Relaxed structures from a DFT study of B at the coincidence interface of Cu(111) with β-Si3N4(0001)

They can include metastable forms and reference structures, such as a clean host or a free molecule. Learned potentials proposed many of the starting structures, and made any amorphous part.

A periodic cell (BCu60N32Si24), relaxed in r2SCAN with the first 23 atoms held:
117
Lattice="7.5849 0 0 -3.7924 6.5687 0 0 0 25.8632" pbc="T T T"
N 2.398 0.211 22.353
N 6.218 1.977 22.353
Si 0.215 2.674 22.405
N 0.006 4.386 22.438
N 2.779 4.402 22.353
Si -1.581 5.061 22.405
Si 1.384 5.423 22.405
Si 2.376 1.151 23.797
Si 5.415 1.488 23.797
N 1.024 2.183 23.835
N 3.799 2.197 23.798
Si 3.604 3.951 23.797
N -2.411 4.607 23.835
N 1.406 6.37 23.835
Cu 0.073 2.855 25.473
Cu -1.353 5.094 25.473
Cu 1.299 5.21 25.473
Cu 3.699 0.677 25.832
Cu 5.165 2.87 25.832
Cu 2.532 3.043 25.832
Cu 1.276 0.68 25.851
Cu 6.373 0.77 25.851
Cu 3.747 5.14 25.851
Cu 0.031 4.364 1.668
Cu -2.486 4.361 1.943
Cu 1.282 6.541 1.944
Cu -1.19 2.196 1.962
Cu 1.291 2.187 1.951
Cu 3.824 2.172 1.976
Cu 2.522 4.391 1.967
Cu -1.24 6.502 1.956
Cu -3.766 6.557 2.003
Cu 0.05 1.435 4.026
Cu 2.572 1.417 4.002
Cu 5.112 1.428 4.007
Cu -1.203 3.633 3.976
Cu 1.293 3.625 3.978
Cu 3.836 3.622 3.999
Cu -2.478 5.8 4.011
Cu 0.048 5.783 3.975
Cu 2.565 5.808 4.022
Cu 2.582 2.872 6.043
Cu 1.325 0.676 6.064
Cu 3.854 0.673 6.058
Cu 6.381 0.677 6.069
Cu 0.054 2.881 6.064
Cu 5.12 2.879 6.054
Cu -1.204 5.064 6.069
Cu 1.321 5.061 6.066
Cu 3.865 5.055 6.056
Cu -1.201 2.116 8.125
Cu 1.331 2.118 8.085
Cu 3.859 2.13 8.105
Cu -2.427 4.305 8.15
Cu 0.07 4.33 8.121
Cu 2.624 4.319 8.105
Cu -3.711 6.476 8.11
Cu 1.348 6.511 8.132
Cu -1.194 6.52 8.152
Cu 0.034 1.279 10.131
Cu 1.377 3.627 10.093
Cu 2.584 1.44 10.217
Cu 5.08 1.39 10.2
Cu 3.935 3.581 10.184
Cu -2.389 5.719 10.226
Cu 2.589 5.743 10.207
Cu 0.091 5.782 10.176
Cu -1.054 3.516 10.287
B 0.646 2.501 11.583
Cu 6.28 0.602 12.236
Cu 1.267 0.699 12.225
Cu 2.571 3.014 12.207
Cu 3.974 5.074 12.241
Cu 3.838 0.624 12.259
Cu 5.152 2.941 12.256
Si 0.173 2.728 13.606
N -0.041 4.45 13.594
Si 1.338 5.516 13.642
N 2.448 0.19 13.674
N 6.191 2.026 13.682
N 2.692 4.428 13.653
Si -1.657 5.059 13.65
N 3.762 2.229 15.019
Si 2.387 1.185 15.081
Si 5.354 1.551 15.103
N 0.992 2.21 15.074
Si 3.541 3.944 15.084
N -2.46 4.636 15.134
N 1.383 6.403 15.143
Si 0.183 2.692 16.543
N -0.022 4.408 16.536
N 2.367 0.251 16.55
N 6.185 1.994 16.564
N 2.758 4.412 16.564
Si -1.606 5.097 16.564
Si 1.364 5.436 16.572
Si 2.395 1.185 18.005
Si 5.368 1.528 18.015
N 0.993 2.2 18.002
N 3.783 2.212 17.998
Si 3.58 3.927 18.007
N -2.427 4.638 18.018
N 1.395 6.376 18.026
N 2.378 0.235 19.456
N 6.202 1.975 19.465
Si 0.197 2.684 19.468
N -0.006 4.397 19.474
N 2.78 4.411 19.465
Si -1.591 5.081 19.472
Si 1.378 5.427 19.478
Si 2.403 1.175 20.91
Si 5.377 1.512 20.913
N 1.006 2.191 20.921
N 3.794 2.201 20.933
Si 3.599 3.918 20.909
N -2.408 4.623 20.926
N 1.403 6.362 20.931

A periodic cell (BCu60N32Si24), relaxed in r2SCAN with the first 23 atoms held:
117
Lattice="7.5849 0 0 -3.7924 6.5687 0 0 0 25.8632" pbc="T T T"
N 2.398 0.211 22.353
N 6.218 1.977 22.353
Si 0.215 2.674 22.405
N 0.006 4.386 22.438
N 2.779 4.402 22.353
Si -1.581 5.061 22.405
Si 1.384 5.423 22.405
Si 2.376 1.151 23.797
Si 5.415 1.488 23.797
N 1.024 2.183 23.835
N 3.799 2.197 23.798
Si 3.604 3.951 23.797
N -2.411 4.607 23.835
N 1.406 6.37 23.835
Cu 0.073 2.855 25.473
Cu -1.353 5.094 25.473
Cu 1.299 5.21 25.473
Cu 3.699 0.677 25.832
Cu 5.165 2.87 25.832
Cu 2.532 3.043 25.832
Cu 1.276 0.68 25.851
Cu 6.373 0.77 25.851
Cu 3.747 5.14 25.851
Cu 0.006 4.386 1.665
Cu 1.268 2.21 1.948
Cu -2.507 4.382 1.949
Cu 1.26 6.565 1.949
Cu 0.007 0.007 2.007
Cu -1.213 2.216 1.968
Cu 3.8 2.197 1.984
Cu 2.498 4.416 1.968
Cu -1.263 6.529 1.968
Cu 0.009 1.473 4.029
Cu 2.526 1.462 4.015
Cu 5.069 1.468 4.017
Cu -1.244 3.671 3.98
Cu 1.247 3.668 3.976
Cu 3.791 3.668 4.015
Cu -2.525 5.841 4.03
Cu 0.005 5.826 3.98
Cu 2.525 5.851 4.029
Cu 1.26 0.741 6.09
Cu 3.792 0.731 6.061
Cu 6.323 0.74 6.09
Cu 0 2.929 6.066
Cu 2.518 2.936 6.061
Cu 5.064 2.937 6.061
Cu -1.268 5.121 6.066
Cu 1.264 5.123 6.066
Cu 3.792 5.125 6.09
Cu 2.518 0.012 8.15
Cu 5.051 0.013 8.145
Cu 1.26 2.207 8.141
Cu 3.789 2.203 8.097
Cu -2.53 4.393 8.143
Cu -0.005 4.393 8.086
Cu 2.525 4.399 8.149
Cu -0.005 0.014 8.168
Cu -1.264 2.2 8.153
Cu -0.005 1.482 10.246
Cu 2.536 1.49 10.195
Cu 5.03 1.483 10.198
Cu 3.79 3.645 10.197
Cu -1.254 3.67 10.201
Cu 1.246 3.679 10.195
Cu -0.015 5.839 10.198
Cu -2.534 5.853 10.242
Cu 2.515 5.854 10.247
B 0 4.394 11.655
Cu 3.795 0.667 12.23
Cu 6.265 0.664 12.249
Cu 1.22 0.83 12.248
Cu 2.453 2.969 12.228
Cu 5.121 2.978 12.233
Cu 3.888 5.118 12.249
N 0.003 4.394 13.149
Si 0.296 2.538 13.575
Si -1.751 5.064 13.573
Si 1.463 5.572 13.575
N 2.486 0.155 13.682
N 6.221 2.095 13.684
N 2.675 4.355 13.683
N 3.795 2.2 15.021
Si 2.429 1.151 15.085
Si 5.388 1.543 15.087
N 1.024 2.178 15.114
Si 3.569 3.908 15.085
N -2.424 4.612 15.113
N 1.408 6.381 15.114
Si 0.196 2.672 16.55
N 0.003 4.39 16.46
Si -1.581 5.081 16.549
Si 1.395 5.415 16.549
N 2.393 0.231 16.558
N 6.202 1.97 16.56
N 2.792 4.399 16.559
Si 2.407 1.174 18.008
Si 5.379 1.508 18.009
N 1.006 2.192 18.007
N 3.796 2.199 17.995
Si 3.603 3.915 18.008
N -2.399 4.619 18.006
N 1.405 6.355 18.007
N 2.385 0.227 19.458
N 6.21 1.96 19.459
Si 0.203 2.673 19.47
N 0.005 4.388 19.456
N 2.797 4.407 19.459
Si -1.579 5.073 19.469
Si 1.391 5.417 19.469
Si 2.407 1.171 20.912
Si 5.381 1.506 20.913
N 1.009 2.189 20.921
N 3.798 2.197 20.928
Si 3.605 3.915 20.912
N -2.4 4.616 20.921
N 1.407 6.355 20.922

A periodic cell (BCu59N32Si24), relaxed in r2SCAN with the first 23 atoms held:
116
Lattice="7.5849 0 0 -3.7924 6.5687 0 0 0 25.8632" pbc="T T T"
N 2.398 0.211 22.353
N 6.218 1.977 22.353
Si 0.215 2.674 22.405
N 0.006 4.386 22.438
N 2.779 4.402 22.353
Si -1.581 5.061 22.405
Si 1.384 5.423 22.405
Si 2.376 1.151 23.797
Si 5.415 1.488 23.797
N 1.024 2.183 23.835
N 3.799 2.197 23.798
Si 3.604 3.951 23.797
N -2.411 4.607 23.835
N 1.406 6.37 23.835
Cu 0.073 2.855 25.473
Cu -1.353 5.094 25.473
Cu 1.299 5.21 25.473
Cu 3.699 0.677 25.832
Cu 5.165 2.87 25.832
Cu 2.532 3.043 25.832
Cu 1.276 0.68 25.851
Cu 6.373 0.77 25.851
Cu 3.747 5.14 25.851
Cu 0.003 4.404 1.673
Cu 0.002 0.023 2.016
Cu 5.049 0.015 1.962
Cu -1.22 2.232 1.979
Cu 1.262 2.228 1.961
Cu 3.794 2.217 1.997
Cu -2.512 4.4 1.958
Cu 2.493 4.431 1.978
Cu -1.266 6.552 1.985
Cu -0.003 1.509 4.048
Cu 2.518 1.5 4.042
Cu 5.062 1.502 4.037
Cu -1.25 3.707 3.998
Cu 1.241 3.703 4.003
Cu 3.782 3.703 4.039
Cu -2.533 5.876 4.049
Cu 0 5.863 4.005
Cu 2.514 5.885 4.054
Cu 1.241 0.795 6.109
Cu 3.786 0.785 6.095
Cu 6.31 0.792 6.128
Cu -0.014 2.981 6.106
Cu 2.506 2.987 6.109
Cu 5.053 2.984 6.088
Cu -1.272 5.169 6.09
Cu 1.25 5.172 6.115
Cu 3.776 5.179 6.116
Cu 2.493 0.09 8.146
Cu -0.026 4.449 8.145
Cu -2.555 4.462 8.143
Cu -0.034 0.088 8.228
Cu 5.055 0.086 8.2
Cu -1.29 2.255 8.21
Cu 1.234 2.259 8.189
Cu 3.783 2.264 8.158
Cu 2.517 4.484 8.208
Cu -0.037 5.907 10.136
Cu 2.529 1.556 10.225
Cu 3.777 3.735 10.218
Cu -1.29 3.769 10.186
Cu 1.23 3.768 10.194
Cu -2.531 5.928 10.223
Cu 5.034 1.528 10.33
Cu -0.059 1.591 10.375
Cu 2.497 6.002 10.496
Cu 1.252 0.871 12.22
Cu 2.434 3.02 12.227
Cu 5.132 3.002 12.249
Cu 3.825 0.602 12.284
Cu 3.972 5.128 12.251
B 5.876 0.826 12.403
N 6.285 1.789 13.508
Si 0.338 2.624 13.531
N -0.001 4.351 13.484
N 2.407 0.108 13.638
N 2.712 4.44 13.642
Si -1.64 4.958 13.601
Si 1.345 5.499 13.622
N 3.793 2.177 14.929
Si 2.405 1.115 15.046
Si 5.38 1.483 15.057
N 1.014 2.155 15.085
Si 3.568 3.905 15.051
N -2.408 4.544 15.12
N 1.374 6.354 15.136
N 2.388 0.207 16.534
N 6.203 1.953 16.51
Si 0.206 2.654 16.531
N 0.004 4.366 16.519
N 2.79 4.374 16.538
Si -1.58 5.05 16.55
Si 1.389 5.391 16.562
Si 2.407 1.152 17.988
Si 5.383 1.498 17.983
N 1.003 2.165 17.994
N 3.797 2.181 17.963
Si 3.601 3.898 17.994
N -2.405 4.606 18.009
N 1.42 6.345 18.008
N 2.39 0.218 19.45
N 6.208 1.958 19.441
Si 0.206 2.664 19.459
N 0.008 4.38 19.463
N 2.795 4.389 19.451
Si -1.578 5.063 19.468
Si 1.394 5.409 19.47
Si 2.407 1.165 20.905
Si 5.385 1.504 20.904
N 1.007 2.18 20.917
N 3.799 2.192 20.921
Si 3.604 3.91 20.909
N -2.401 4.614 20.922
N 1.414 6.353 20.92

A periodic cell (BCu59N32Si24), relaxed in r2SCAN with the first 23 atoms held:
116
Lattice="7.5849 0 0 -3.7924 6.5687 0 0 0 25.8632" pbc="T T T"
N 2.398 0.211 22.353
N 6.218 1.977 22.353
Si 0.215 2.674 22.405
N 0.006 4.386 22.438
N 2.779 4.402 22.353
Si -1.581 5.061 22.405
Si 1.384 5.423 22.405
Si 2.376 1.151 23.797
Si 5.415 1.488 23.797
N 1.024 2.183 23.835
N 3.799 2.197 23.798
Si 3.604 3.951 23.797
N -2.411 4.607 23.835
N 1.406 6.37 23.835
Cu 0.073 2.855 25.473
Cu -1.353 5.094 25.473
Cu 1.299 5.21 25.473
Cu 3.699 0.677 25.832
Cu 5.165 2.87 25.832
Cu 2.532 3.043 25.832
Cu 1.276 0.68 25.851
Cu 6.373 0.77 25.851
Cu 3.747 5.14 25.851
Cu 0.021 4.356 1.675
Cu -1.202 2.185 1.973
Cu 1.283 2.181 1.963
Cu 3.813 2.165 1.989
Cu -2.499 4.354 1.964
Cu 2.514 4.38 1.989
Cu -3.774 6.549 2.019
Cu -1.25 6.496 1.972
Cu 1.274 6.53 1.954
Cu 0.034 1.421 4.05
Cu 2.553 1.402 4.029
Cu 5.098 1.409 4.021
Cu -1.215 3.611 3.994
Cu 1.278 3.607 4.013
Cu 3.817 3.606 4.036
Cu 0.033 5.762 3.998
Cu -2.497 5.782 4.054
Cu 2.549 5.79 4.056
Cu 1.296 0.662 6.106
Cu 3.837 0.651 6.066
Cu 6.362 0.657 6.103
Cu 0.044 2.854 6.115
Cu 2.559 2.854 6.101
Cu 5.106 2.856 6.076
Cu -1.221 5.014 6.099
Cu 1.3 5.026 6.125
Cu 3.827 5.03 6.128
Cu 3.856 2.12 8.116
Cu -1.213 6.447 8.101
Cu 1.316 2.106 8.19
Cu 6.374 2.092 8.162
Cu 0.065 4.257 8.223
Cu 5.083 4.274 8.204
Cu 1.315 6.483 8.151
Cu 3.83 6.467 8.18
Cu 2.562 4.273 8.262
Cu 2.66 1.289 10.077
Cu 0.069 1.344 10.236
Cu 5.112 1.38 10.198
Cu -1.223 3.541 10.231
Cu 0.083 5.686 10.188
Cu -2.41 5.776 10.213
Cu 2.544 5.746 10.293
Cu 3.762 3.514 10.388
Cu 1.327 3.491 10.558
Cu 3.875 0.6 12.192
Cu 6.342 0.682 12.245
Cu 1.598 1.609 12.211
Cu 4.066 5.211 12.177
Cu 5.048 2.942 12.322
B 2.661 3.505 12.345
N -0.027 4.476 13.507
N 2.436 0.294 13.588
Si 0.239 2.758 13.645
N 2.668 4.369 13.55
Si -1.652 5.144 13.565
Si 1.32 5.587 13.566
N 6.247 2.082 13.668
N 3.811 2.247 14.988
Si 2.414 1.216 15.051
Si 5.406 1.562 15.078
N 1.034 2.259 15.124
Si 3.578 3.95 15.053
N -2.456 4.707 15.076
N 1.439 6.405 15.104
N 2.396 0.278 16.524
N -0.018 4.431 16.509
N 2.775 4.421 16.521
Si -1.6 5.129 16.53
Si 1.379 5.448 16.543
N 6.204 2.005 16.556
Si 0.197 2.717 16.564
Si 2.407 1.199 17.993
Si 5.379 1.535 18.003
N 1.006 2.215 18.012
N 3.796 2.226 17.98
Si 3.591 3.94 17.984
N -2.42 4.662 17.988
N 1.41 6.381 18.005
N 2.387 0.245 19.444
N 2.789 4.419 19.446
N 6.206 1.98 19.459
Si 0.201 2.69 19.474
N -0.003 4.404 19.461
Si -1.587 5.091 19.457
Si 1.384 5.433 19.464
Si 2.407 1.176 20.908
Si 5.379 1.514 20.911
N 1.008 2.194 20.922
N 3.795 2.205 20.924
Si 3.601 3.924 20.902
N -2.405 4.63 20.914
N 1.407 6.363 20.923

A periodic cell (BCu60N32Si24), relaxed in r2SCAN with the first 23 atoms held:
117
Lattice="7.5849 0 0 -3.7924 6.5687 0 0 0 25.8632" pbc="T T T"
N 2.398 0.211 22.353
N 6.218 1.977 22.353
Si 0.215 2.674 22.405
N 0.006 4.386 22.438
N 2.779 4.402 22.353
Si -1.581 5.061 22.405
Si 1.384 5.423 22.405
Si 2.376 1.151 23.797
Si 5.415 1.488 23.797
N 1.024 2.183 23.835
N 3.799 2.197 23.798
Si 3.604 3.951 23.797
N -2.411 4.607 23.835
N 1.406 6.37 23.835
Cu 0.073 2.855 25.473
Cu -1.353 5.094 25.473
Cu 1.299 5.21 25.473
Cu 3.699 0.677 25.832
Cu 5.165 2.87 25.832
Cu 2.532 3.043 25.832
Cu 1.276 0.68 25.851
Cu 6.373 0.77 25.851
Cu 3.747 5.14 25.851
Cu 0.001 4.397 1.656
Cu 5.046 0.009 1.937
Cu -1.216 2.226 1.948
Cu 1.262 2.22 1.929
Cu -2.512 4.394 1.927
Cu 2.481 4.432 1.935
Cu 0.002 0.017 1.99
Cu 3.795 2.206 1.959
Cu -1.269 6.536 1.952
Cu -1.248 3.7 3.937
Cu 1.237 3.694 3.939
Cu 0.004 1.496 3.992
Cu 2.521 1.481 3.979
Cu 5.062 1.491 3.977
Cu 3.772 3.693 3.951
Cu -0.004 5.849 3.96
Cu -2.529 5.86 3.999
Cu 2.513 5.868 3.994
Cu 1.26 0.764 6.028
Cu 3.79 0.762 6.023
Cu 6.315 0.763 6.017
Cu -0.005 2.976 6.006
Cu 2.506 2.968 6
Cu 5.034 2.991 5.959
Cu 3.782 5.139 6.026
Cu -1.269 5.151 6.044
Cu 1.254 5.152 6.045
Cu 6.234 2.282 7.949
Cu 1.249 2.231 8.035
Cu 3.785 2.264 8.024
Cu 3.789 6.563 8.047
Cu 2.519 0.061 8.105
Cu 5.071 0.067 8.1
Cu -0.003 4.429 8.088
Cu 2.514 4.417 8.112
Cu -2.539 4.461 8.104
Cu -0.233 1.505 9.839
Cu 2.591 1.587 10.077
Cu 1.219 3.64 10.14
Cu -1.275 3.726 10.109
Cu 0.024 5.864 10.099
Cu 4.992 1.525 10.165
Cu 3.849 3.745 10.158
Cu 2.508 5.83 10.209
Cu -2.478 6.029 10.291
Cu 0.904 1.647 11.746
Cu 3.703 0.643 12.152
Cu 6.173 0.627 12.21
Cu 5.215 2.973 12.211
Cu 2.657 3.133 12.189
Cu 4.085 5.189 12.295
B 1.541 0.147 12.711
N 0.071 4.37 13.557
Si 1.41 5.509 13.612
N 6.239 2.07 13.687
Si 0.295 2.641 13.655
N 2.781 4.446 13.668
Si -1.57 4.86 13.702
N 2.465 0.08 13.777
N 3.804 2.196 15.018
Si 5.406 1.532 15.093
N 1.049 2.147 15.146
Si 3.585 3.917 15.098
N 1.406 6.384 15.134
Si 2.453 1.156 15.163
N -2.397 4.556 15.184
N 0.024 4.374 16.543
N 2.419 0.206 16.597
N 6.218 1.964 16.571
Si 0.216 2.658 16.579
N 2.798 4.396 16.567
Si -1.56 5.051 16.603
Si 1.401 5.417 16.567
Si 2.423 1.161 18.039
Si 5.391 1.507 18.017
N 1.02 2.171 18.032
N 3.805 2.193 18.002
Si 3.603 3.908 18.02
N -2.401 4.611 18.042
N 1.418 6.356 18.024
N 2.399 0.217 19.48
N 6.216 1.962 19.468
Si 0.21 2.67 19.483
N 0.01 4.383 19.479
N 2.794 4.399 19.467
Si -1.573 5.065 19.493
Si 1.393 5.414 19.479
Si 2.412 1.171 20.922
Si 5.384 1.505 20.916
N 1.014 2.185 20.93
N 3.801 2.196 20.933
Si 3.604 3.911 20.917
N -2.403 4.612 20.933
N 1.411 6.356 20.927

A slab (BCu60N32Si24), relaxed in r2SCAN with the first 23 atoms held:
117
Lattice="7.5849 0 0 -3.7924 6.5687 0 0 0 37.65" pbc="T T F"
N 2.398 0.211 15.464
N 6.218 1.977 15.464
Si 0.215 2.674 15.516
N 0.006 4.386 15.549
N 2.779 4.402 15.464
Si -1.581 5.061 15.516
Si 1.384 5.423 15.516
Si 2.376 1.151 16.909
Si 5.415 1.488 16.909
N 1.024 2.183 16.947
N 3.798 2.197 16.91
Si 3.604 3.951 16.909
N -2.411 4.607 16.947
N 1.406 6.37 16.947
Cu 0.073 2.856 18.585
Cu -1.353 5.094 18.585
Cu 1.298 5.21 18.585
Cu 3.698 0.677 18.944
Cu 5.165 2.87 18.944
Cu 2.532 3.043 18.944
Cu 1.276 0.68 18.962
Cu 6.373 0.77 18.962
Cu 3.747 5.14 18.962
N -0.72 4.198 6.305
B -0.094 5.532 6.405
Si -0.098 2.515 6.559
N 6.173 1.37 6.715
N 3.457 5.035 6.813
Si 2.024 6.139 6.751
N -1.264 6.459 6.79
Si -2.264 5.046 6.888
N 0.933 2.181 8.038
N 3.699 2.204 8.018
Si 2.358 1.114 8.06
Si 5.292 1.518 8.24
Si 3.555 3.921 8.243
N -2.396 4.359 8.428
N 1.392 6.377 8.357
N 2.33 0.221 9.598
Si 0.187 2.65 9.593
N 0.002 4.363 9.638
N 6.181 1.977 9.655
N 2.739 4.362 9.684
Si -1.567 5.046 9.722
Si 1.363 5.392 9.719
Si 2.386 1.156 11.073
Si 5.377 1.5 11.12
N 0.987 2.169 11.071
N 3.787 2.178 11.068
Si 3.592 3.894 11.128
N -2.421 4.62 11.162
N 1.397 6.349 11.152
N 2.382 0.228 12.549
N 6.207 1.959 12.563
Si 0.202 2.667 12.557
N -0.003 4.382 12.578
N 2.781 4.384 12.575
Si -1.586 5.074 12.601
Si 1.383 5.407 12.602
Si 2.405 1.168 14.013
Si 5.384 1.506 14.023
N 1.005 2.183 14.018
N 3.799 2.192 14.03
Si 3.601 3.908 14.028
N -2.408 4.618 14.044
N 1.409 6.355 14.04
Cu 0.005 4.387 20.653
Cu -1.215 2.215 20.941
Cu 1.266 2.21 20.925
Cu -2.511 4.383 20.926
Cu 2.494 4.416 20.94
Cu -1.266 6.528 20.94
Cu 1.258 6.567 20.927
Cu 0.004 0.008 20.981
Cu 3.797 2.197 20.958
Cu 0.002 1.477 23.006
Cu 2.522 1.46 22.987
Cu 5.067 1.471 22.989
Cu -1.251 3.67 22.96
Cu 1.245 3.669 22.956
Cu 3.783 3.669 22.988
Cu -2.527 5.843 23.007
Cu -0.002 5.831 22.959
Cu 2.52 5.85 23.005
Cu 3.792 0.737 25.037
Cu -0.003 2.937 25.05
Cu 2.516 2.931 25.035
Cu 5.053 2.938 25.036
Cu 1.253 5.12 25.049
Cu 1.254 0.742 25.061
Cu 6.319 0.737 25.062
Cu -1.266 5.116 25.051
Cu 3.79 5.125 25.061
Cu 2.519 0.012 27.103
Cu 5.047 0.011 27.11
Cu 7.575 0.013 27.141
Cu -1.272 2.205 27.1
Cu 1.253 2.206 27.111
Cu 3.782 2.203 27.096
Cu -2.535 4.395 27.112
Cu -0.01 4.392 27.124
Cu 2.517 4.394 27.1
Cu 2.497 1.465 29.137
Cu 5.06 1.466 29.137
Cu 3.777 3.685 29.137
Cu -0.016 1.512 29.185
Cu -1.263 3.674 29.186
Cu 1.234 3.676 29.188
Cu -2.512 5.839 29.184
Cu -0.015 5.836 29.186
Cu 2.483 5.835 29.186
Cu 1.248 0.745 31.134
Cu 6.308 0.742 31.135
Cu 3.779 0.787 31.123
Cu 2.553 2.912 31.123
Cu 5.005 2.912 31.122
Cu 3.781 5.127 31.135

A slab (Cu60N32Si24), relaxed in r2SCAN with the first 23 atoms held:
116
Lattice="7.5849 0 0 -3.7924 6.5687 0 0 0 37.65" pbc="T T F"
N 2.398 0.211 15.464
N 6.218 1.977 15.464
Si 0.215 2.674 15.516
N 0.006 4.386 15.549
N 2.779 4.402 15.464
Si -1.581 5.061 15.516
Si 1.384 5.423 15.516
Si 2.376 1.151 16.909
Si 5.415 1.488 16.909
N 1.024 2.183 16.947
N 3.798 2.197 16.91
Si 3.604 3.951 16.909
N -2.411 4.607 16.947
N 1.406 6.37 16.947
Cu 0.073 2.856 18.585
Cu -1.353 5.094 18.585
Cu 1.298 5.21 18.585
Cu 3.698 0.677 18.944
Cu 5.165 2.87 18.944
Cu 2.532 3.043 18.944
Cu 1.276 0.68 18.962
Cu 6.373 0.77 18.962
Cu 3.747 5.14 18.962
N -0.457 3.983 6.219
N 2.26 0.124 6.739
N 3.099 4.785 6.726
N 6.327 1.309 6.804
Si -0.105 2.551 6.867
Si -1.462 5.083 6.904
Si 2.424 6.192 7.073
N 3.713 2.23 8.03
Si 2.34 1.121 8.06
Si 3.612 3.965 8.111
N 0.973 2.244 8.154
Si 5.241 1.536 8.263
N -2.315 4.451 8.284
N 1.313 6.386 8.328
N 2.341 0.245 9.624
N 2.808 4.409 9.634
N 6.183 1.975 9.661
Si 0.185 2.681 9.661
N -0.004 4.385 9.674
Si -1.583 5.082 9.696
Si 1.383 5.381 9.704
Si 2.397 1.166 11.084
Si 5.373 1.504 11.126
N 0.996 2.185 11.107
N 3.791 2.192 11.084
Si 3.597 3.912 11.096
N -2.413 4.623 11.142
N 1.408 6.351 11.143
N 2.384 0.231 12.556
N 6.208 1.963 12.571
Si 0.202 2.675 12.578
N 0 4.388 12.594
N 2.788 4.391 12.563
Si -1.584 5.076 12.589
Si 1.389 5.411 12.594
Si 2.407 1.169 14.013
Si 5.382 1.506 14.023
N 1.008 2.185 14.031
N 3.798 2.195 14.04
Si 3.601 3.912 14.016
N -2.407 4.62 14.04
N 1.411 6.356 14.041
Cu 0.005 4.387 20.654
Cu -1.215 2.215 20.94
Cu 1.266 2.21 20.926
Cu -2.511 4.383 20.927
Cu 2.495 4.416 20.939
Cu -1.267 6.528 20.939
Cu 1.258 6.567 20.927
Cu 0.004 0.008 20.982
Cu 3.797 2.197 20.958
Cu 0.002 1.477 23.006
Cu 2.522 1.46 22.987
Cu 5.067 1.471 22.989
Cu -1.251 3.67 22.96
Cu 1.245 3.669 22.956
Cu 3.783 3.669 22.988
Cu -2.527 5.843 23.007
Cu -0.002 5.831 22.959
Cu 2.52 5.85 23.005
Cu 3.792 0.737 25.037
Cu -0.002 2.937 25.049
Cu 2.516 2.93 25.035
Cu 5.053 2.938 25.036
Cu 1.253 5.12 25.049
Cu 1.254 0.742 25.061
Cu 6.319 0.737 25.062
Cu -1.266 5.116 25.051
Cu 3.79 5.125 25.061
Cu 2.519 0.011 27.103
Cu 5.047 0.011 27.11
Cu 7.575 0.013 27.141
Cu -1.272 2.205 27.1
Cu 1.253 2.206 27.111
Cu 3.782 2.202 27.096
Cu -2.535 4.394 27.112
Cu -0.01 4.392 27.124
Cu 2.517 4.394 27.1
Cu 2.497 1.465 29.137
Cu 5.06 1.466 29.137
Cu 3.777 3.684 29.137
Cu -0.016 1.512 29.185
Cu -1.263 3.674 29.186
Cu 1.235 3.676 29.188
Cu -2.512 5.839 29.184
Cu -0.015 5.836 29.186
Cu 2.483 5.834 29.186
Cu 1.248 0.745 31.134
Cu 6.308 0.742 31.135
Cu 3.779 0.787 31.123
Cu 2.553 2.912 31.123
Cu 5.005 2.912 31.122
Cu 3.781 5.126 31.135
